Relaxed structures from a DFT study of the MnP-type NiSi(010) / about 5 Å of melt-quenched TaN / MnP-type NiSi(010) junction

They can include metastable forms and reference structures, such as a clean host or a free molecule. Learned potentials proposed many of the starting structures, and made any amorphous part.

One of the parted halves (42 Ni and 42 Si atoms), relaxed in r2SCAN with the first 36 atoms held:
84
Lattice="7.5598 0 0 -2.807 11.2978 0 0 0 41" pbc="T T F"
Ni 1.191 0.505 30.39
Si 5.315 2.007 30.39
Si 2.219 2.635 30.39
Ni -0.035 2.848 30.39
Ni 5.296 4.271 30.39
Si 1.859 5.773 30.39
Si -1.237 6.401 30.39
Ni 4.069 6.614 30.39
Ni 1.84 8.037 30.39
Si -1.596 9.539 30.39
Si 2.867 10.167 30.39
Ni 0.614 10.38 30.39
Ni 5.024 0.447 32.062
Si 2.771 0.661 32.062
Si 7.234 1.288 32.062
Ni 3.798 2.79 32.062
Ni 1.569 4.213 32.062
Si -0.685 4.427 32.062
Si 3.779 5.054 32.062
Ni 0.342 6.556 32.062
Ni -1.887 7.979 32.062
Si 3.419 8.193 32.062
Si 0.323 8.82 32.062
Ni 4.447 10.322 32.062
Ni 1.191 0.505 33.734
Si 5.315 2.007 33.734
Si 2.219 2.635 33.734
Ni -0.035 2.848 33.734
Ni 5.296 4.271 33.734
Si 1.859 5.773 33.734
Si -1.237 6.401 33.734
Ni 4.069 6.614 33.734
Ni 1.84 8.037 33.734
Si -1.596 9.539 33.734
Si 2.867 10.167 33.734
Ni 0.614 10.38 33.734
Si 5.388 2.049 23.786
Si 2.172 2.566 23.784
Si 1.933 5.816 23.788
Si -1.284 6.332 23.784
Si -1.524 9.581 23.786
Si 2.82 10.098 23.784
Ni 1.177 0.529 23.865
Ni -0.057 2.866 23.865
Ni 5.281 4.295 23.864
Ni 4.048 6.632 23.866
Ni 1.826 8.061 23.865
Ni 0.591 10.397 23.865
Ni 5.03 0.457 25.397
Si 2.782 0.654 25.394
Si -0.317 1.276 25.395
Ni 3.788 2.786 25.398
Ni 1.575 4.223 25.397
Si -0.674 4.42 25.394
Si 3.788 5.042 25.395
Ni 0.332 6.552 25.398
Ni -1.881 7.989 25.397
Si 3.43 8.186 25.395
Si 0.331 8.808 25.395
Ni 4.436 10.318 25.398
Si 5.324 2.011 27.048
Si 2.214 2.626 27.047
Si 1.868 5.778 27.048
Si -1.242 6.392 27.048
Si -1.588 9.543 27.048
Si 2.862 10.159 27.048
Ni 1.189 0.505 27.088
Ni -0.035 2.851 27.088
Ni 5.294 4.271 27.089
Ni 4.069 6.617 27.088
Ni 1.838 8.037 27.089
Ni 0.613 10.384 27.088
Ni 5.032 0.442 28.722
Si 2.778 0.67 28.735
Si 7.224 1.282 28.734
Ni 3.802 2.783 28.721
Ni 1.576 4.208 28.721
Si -0.677 4.436 28.735
Si 3.769 5.048 28.734
Ni 0.347 6.549 28.721
Ni -1.879 7.974 28.721
Si 3.427 8.202 28.735
Si 0.313 8.815 28.734
Ni 4.451 10.315 28.721

One of the parted halves (42 Ni and 42 Si atoms), relaxed in r2SCAN with the first 36 atoms held:
84
Lattice="7.5598 0 0 -2.807 11.2978 0 0 0 41" pbc="T T F"
Si 1.579 0.156 6.5
Si 6.043 0.783 6.5
Ni 2.607 2.285 6.5
Ni 0.377 3.708 6.5
Si 5.684 3.922 6.5
Si 2.587 4.549 6.5
Ni -0.849 6.051 6.5
Ni 4.482 7.474 6.5
Si 2.228 7.688 6.5
Si -0.868 8.315 6.5
Ni 3.255 9.817 6.5
Ni 1.026 11.24 6.5
Ni 0 0 8.172
Si 4.124 1.502 8.172
Si 1.027 2.13 8.172
Ni 6.333 2.343 8.172
Ni 4.104 3.766 8.172
Si 0.668 5.268 8.172
Si 5.132 5.896 8.172
Ni 2.878 6.109 8.172
Ni 0.649 7.532 8.172
Si 4.772 9.034 8.172
Si 1.676 9.662 8.172
Ni -0.578 9.875 8.172
Si 1.579 0.156 9.844
Si 6.043 0.783 9.844
Ni 2.607 2.285 9.844
Ni 0.377 3.708 9.844
Si 5.684 3.922 9.844
Si 2.587 4.549 9.844
Ni -0.849 6.051 9.844
Ni 4.482 7.474 9.844
Si 2.228 7.688 9.844
Si -0.868 8.315 9.844
Ni 3.255 9.817 9.844
Ni 1.026 11.24 9.844
Ni 7.556 0.008 11.513
Si 4.135 1.508 11.5
Si 1.021 2.121 11.5
Ni 6.327 2.349 11.514
Ni 4.102 3.773 11.513
Si 0.679 5.274 11.499
Si 5.125 5.886 11.499
Ni 2.871 6.115 11.511
Ni 0.645 7.54 11.512
Si 4.783 9.042 11.498
Si 1.669 9.653 11.5
Ni -0.584 9.881 11.512
Ni 2.61 2.285 13.146
Ni 0.379 3.705 13.148
Ni -0.845 6.052 13.144
Ni 4.483 7.473 13.143
Ni 3.258 9.819 13.148
Ni 1.027 11.239 13.148
Si 1.585 0.165 13.187
Si 6.035 0.781 13.189
Si 5.69 3.93 13.187
Si 2.581 4.544 13.185
Si 2.233 7.698 13.185
Si -0.877 8.312 13.185
Ni 0.012 0.004 14.839
Si 4.113 1.518 14.843
Si 1.018 2.139 14.842
Ni 6.329 2.334 14.843
Ni 4.116 3.774 14.838
Si 0.665 5.284 14.836
Si 5.123 5.907 14.836
Ni 2.876 6.101 14.828
Ni 0.66 7.538 14.836
Si 4.764 9.045 14.838
Si 1.663 9.667 14.841
Ni -0.584 9.867 14.838
Si 5.971 0.732 16.441
Ni 2.62 2.269 16.371
Ni 0.404 3.699 16.368
Si 5.735 3.999 16.444
Ni -0.83 6.033 16.366
Ni 4.503 7.455 16.368
Ni 3.269 9.786 16.368
Ni 1.047 11.222 16.369
Si 1.627 0.229 16.455
Si 2.517 4.518 16.452
Si 2.273 7.747 16.453
Si -0.943 8.277 16.45

One of the parted halves (18 N, 42 Ni, 42 Si and 18 Ta atoms), relaxed in r2SCAN with the first 36 atoms held:
120
Lattice="7.5598 0 0 -2.807 11.2978 0 0 0 41" pbc="T T F"
Ni 7.248 0.533 30.317
Si 3.812 2.035 30.317
Si 0.716 2.662 30.317
Ni 6.022 2.876 30.317
Ni 3.793 4.299 30.317
Si 0.356 5.801 30.317
Si 4.82 6.428 30.317
Ni 2.566 6.642 30.317
Ni 0.337 8.065 30.317
Si 4.46 9.567 30.317
Si 1.364 10.194 30.317
Ni -0.889 10.408 30.317
Ni 3.521 0.475 31.989
Si 1.268 0.688 31.989
Si 5.731 1.316 31.989
Ni 2.295 2.818 31.989
Ni 0.066 4.241 31.989
Si 5.372 4.454 31.989
Si 2.276 5.082 31.989
Ni -1.161 6.584 31.989
Ni 4.17 8.007 31.989
Si 1.916 8.22 31.989
Si -1.18 8.848 31.989
Ni 2.944 10.35 31.989
Ni 7.248 0.533 33.661
Si 3.812 2.035 33.661
Si 0.716 2.662 33.661
Ni 6.022 2.876 33.661
Ni 3.793 4.299 33.661
Si 0.356 5.801 33.661
Si 4.82 6.428 33.661
Ni 2.566 6.642 33.661
Ni 0.337 8.065 33.661
Si 4.46 9.567 33.661
Si 1.364 10.194 33.661
Ni -0.889 10.408 33.661
N 0.569 8.799 17.609
N 2.368 5.544 18.098
Ta 0.637 6.95 18.249
N 1.621 0.005 18.321
N 5.308 0.662 18.262
Ta 4.538 5.606 18.339
N -1.331 6.637 18.419
N 4.24 9.613 18.574
N 3.123 2.455 18.693
Ta 1.655 3.679 18.662
Ta 2.17 9.571 18.676
Ta 7.228 0.258 18.782
Ta -1.2 9.256 18.791
N -0.186 2.936 18.889
Ta 5.253 2.69 19.022
Ta 3.356 0.418 19.18
N 1.965 7.787 19.706
N 4.419 4.595 19.978
Ta 2.622 5.981 20.314
N 1.913 10.389 20.507
N 1.755 4.095 20.556
N 7.079 0.609 20.683
N -1.439 8.619 20.691
Ta -0.082 7.028 20.857
Ta 3.383 2.812 21.016
Ta -0.117 3.17 20.998
N 2.941 0.78 21.222
N 5.447 2.767 21.274
Ta -0.036 10.013 21.4
N 3.786 6.969 21.639
Ta 2.396 8.585 21.584
Ta 5.216 0.61 21.803
Ta 5.149 5.164 21.802
N -0.346 5.112 21.861
Ta 0.978 0.832 21.958
Ta 5.333 7.99 22.532
Si 0.31 5.775 23.422
Ni 2.544 6.545 23.435
Ni 0.394 8.056 23.401
Si 3.942 9.945 23.351
Si 3.884 1.963 23.742
Si 0.721 2.652 23.704
Ni 6.009 2.833 23.706
Ni 3.793 4.189 23.704
Si 1.242 10.305 23.689
Ni -1.109 10.328 23.756
Ni 7.143 0.646 24.022
Si 4.652 6.158 24.18
Ni 0.14 4.258 25.216
Si 2.276 5.095 25.215
Ni 4.128 8.069 25.175
Si 1.867 8.211 25.157
Si 1.318 0.73 25.346
Ni -1.039 6.526 25.322
Si -1.142 8.735 25.267
Ni 2.333 2.826 25.351
Si 5.45 4.267 25.356
Ni 2.853 10.348 25.406
Ni 3.509 0.467 25.459
Si 5.639 1.381 25.464
Si 4.825 6.489 26.938
Ni 2.568 6.65 26.919
Si 4.446 9.526 26.931
Ni -0.927 10.366 26.927
Ni 7.243 0.538 26.951
Si 0.723 2.685 26.996
Ni 3.801 4.336 27.002
Si 0.406 5.761 26.959
Ni 0.345 8.029 26.957
Si 1.318 10.121 27.027
Si 3.802 2.082 27.069
Ni 6.03 2.905 27.121
Si 1.254 0.671 28.626
Si 2.284 5.106 28.641
Ni -1.151 6.586 28.626
Si 1.919 8.188 28.639
Si -1.185 8.853 28.636
Ni 2.945 10.319 28.623
Ni 3.507 0.457 28.652
Si 5.731 1.271 28.68
Ni 2.29 2.832 28.675
Ni 0.083 4.253 28.666
Si 5.374 4.507 28.673
Ni 4.173 8.001 28.656
